Relaxed surfaces of Co7InN2 (Fm-3m)

Miller indices refer to the conventional cell with roughly a = 7.5 Å. A slab's termination, or an adsorbate's site, needn't be the most stable one. Unless it was free, the lattice is the bulk crystal's, which may come from another functional.

A (100) slab (21 Co, 3 In and 6 N atoms, net moment 32.7 μB), relaxed in r2SCAN with the first 10 atoms held:
30
Lattice="5.3257 0 0 0 5.3257 0 0 0 23.7545" pbc="T T F"
N 2.663 0 10.936
Co 1.331 1.331 10.936
Co 3.994 1.331 10.936
N 0 2.663 10.936
Co 1.331 3.994 10.936
Co 3.994 3.994 10.936
In 0 0 12.819
Co 2.663 0 12.819
Co 0 2.663 12.819
Co 2.663 2.663 12.819
N 2.663 0 7.103
N 0 2.663 7.103
Co 1.286 1.286 7.28
Co 4.039 1.286 7.28
Co 1.286 4.039 7.28
Co 4.039 4.039 7.28
Co 0 0 8.992
Co 2.663 0 9.036
Co 0 2.663 9.036
In 2.663 2.663 9.052
N 2.663 0 14.692
Co 1.359 1.359 14.711
Co 3.967 1.359 14.711
N 0 2.663 14.692
Co 1.359 3.967 14.711
Co 3.967 3.967 14.711
Co 0 0 16.378
Co 2.663 0 16.513
Co 0 2.663 16.513
In 2.663 2.663 16.994

A (111) slab (21 Co, 3 In and 6 N atoms, net moment 33.7 μB), relaxed in r2SCAN with the first 10 atoms held:
30
Lattice="5.3257 0 0 -2.6628 4.6122 0 0 0 26.298" pbc="T T F"
In 0 0 11.518
Co 2.663 0 11.518
Co -1.331 2.306 11.518
Co 1.331 2.306 11.518
N 0 3.075 12.605
Co 0 1.537 13.693
Co 2.663 1.537 13.693
Co -1.331 3.843 13.693
Co 1.331 3.843 13.693
N 0 0 14.78
In 2.663 1.537 6.748
Co 0 1.682 7.376
Co -1.206 3.771 7.376
Co 1.206 3.771 7.376
N 0 0 8.2
Co 1.344 0.776 9.342
Co 3.982 0.776 9.342
Co 2.663 3.061 9.342
Co 0 3.075 9.442
N 2.663 1.537 10.409
Co 1.333 0.77 15.888
Co 3.993 0.77 15.888
In 0 3.075 15.865
Co 2.663 3.073 15.888
N 2.663 1.537 17.011
Co 0 0 17.848
Co -1.295 2.327 18.065
Co 1.295 2.327 18.065
Co 0 4.57 18.065
N 0 3.075 19.067

A (311) slab (35 Co, 5 In and 10 N atoms, net moment 55.5 μB), relaxed in r2SCAN with the first 20 atoms held:
50
Lattice="5.3257 0 0 -2.6628 8.8316 0 0 0 25.1266" pbc="T T F"
N 0 8.029 10.576
Co 1.331 0.401 11.144
Co 3.994 0.401 11.144
Co 0 4.817 11.144
Co 2.663 4.817 11.144
N 0 1.606 11.712
Co 1.331 2.81 12.279
Co 3.994 2.81 12.279
Co 0 7.226 12.279
In 2.663 7.226 12.279
N 2.663 4.014 12.847
Co 0 0.803 13.415
Co 2.663 0.803 13.415
Co -1.331 5.219 13.415
Co 1.331 5.219 13.415
N 0 6.423 13.983
In 0 3.211 14.55
Co 2.663 3.211 14.55
Co -1.331 7.627 14.55
Co 1.331 7.627 14.55
N 2.663 0.929 7.231
In 0 6.486 7.421
Co 1.293 1.889 7.863
Co 4.033 1.889 7.863
Co 2.663 6.717 7.908
N 0 3.208 8.244
Co 2.663 0.014 8.809
Co -1.243 4.448 8.931
Co 1.243 4.448 8.931
Co 0 0.061 8.959
N 2.663 5.581 9.407
Co 0 2.447 10.014
In 2.663 2.441 10.022
Co -1.329 6.837 10.01
Co 1.329 6.837 10.01
N 2.663 8.817 15.113
Co 1.396 1.152 15.643
Co 3.93 1.152 15.643
Co 2.663 5.627 15.609
Co 0 5.627 15.68
N 2.663 2.49 16.255
Co 1.285 3.597 16.838
Co 4.041 3.597 16.838
Co 2.663 7.937 16.78
N 0 4.787 17.52
In 0 8.068 17.465
Co 0 1.515 17.606
Co -1.481 5.935 17.614
Co 1.481 5.935 17.614
Co 2.663 1.69 17.873

A (210) slab (49 Co, 7 In and 14 N atoms, net moment 79.6 μB), relaxed in r2SCAN with the first 30 atoms held:
70
Lattice="7.5316 0 0 -3.7658 8.4206 0 0 0 25.2868" pbc="T T F"
Co 1.883 2.526 10.538
Co 5.649 2.526 10.538
Co 0 6.736 10.538
In 3.766 6.736 10.538
Co 1.883 0 11.38
Co 5.649 0 11.38
N -1.883 4.21 11.38
Co 0 4.21 11.38
N 1.883 4.21 11.38
Co 3.766 4.21 11.38
Co 0 1.684 12.222
In 3.766 1.684 12.222
Co -1.883 5.894 12.222
Co 1.883 5.894 12.222
Co 1.883 3.368 13.064
Co 5.649 3.368 13.064
N -1.883 7.579 13.064
Co 0 7.579 13.064
N 1.883 7.579 13.064
Co 3.766 7.579 13.064
Co 1.883 0.842 13.906
Co 5.649 0.842 13.906
In 0 5.052 13.906
Co 3.766 5.052 13.906
Co 0 2.526 14.749
N 1.883 2.526 14.749
Co 3.766 2.526 14.749
N 5.649 2.526 14.749
Co -1.883 6.736 14.749
Co 1.883 6.736 14.749
In 3.766 0.101 6.889
In 0 2.891 7.125
Co 2.257 4.071 7.491
Co 5.274 4.071 7.491
Co 0 0.072 7.589
N -1.892 5.87 7.945
N 1.892 5.87 7.945
Co 2.097 1.758 8.076
Co 5.434 1.758 8.076
Co 0 5.785 8.096
Co 3.766 6.028 8.067
Co -1.801 7.543 8.823
Co 1.801 7.543 8.823
Co 3.766 3.312 9.096
N 1.885 0.826 9.688
N 5.647 0.826 9.688
Co -1.872 5.047 9.692
Co 1.872 5.047 9.692
Co 3.766 0.778 9.75
Co 0 0.952 9.759
Co 1.933 4.231 15.543
Co 5.598 4.231 15.543
In 0 0.016 15.578
Co 0 8.414 15.575
Co 3.766 5.882 16.377
Co 0 5.989 16.363
Co 1.952 1.749 16.508
Co 5.579 1.749 16.508
N -1.895 5.906 16.523
N 1.895 5.906 16.523
Co 0 3.129 17.015
Co -1.825 7.676 17.145
Co 1.825 7.676 17.145
In 3.766 3.484 17.724
Co 3.766 0.79 17.943
Co -1.337 4.708 17.926
Co 1.337 4.708 17.926
Co 0 0.89 18.041
N 1.892 0.79 18.124
N 5.64 0.79 18.124
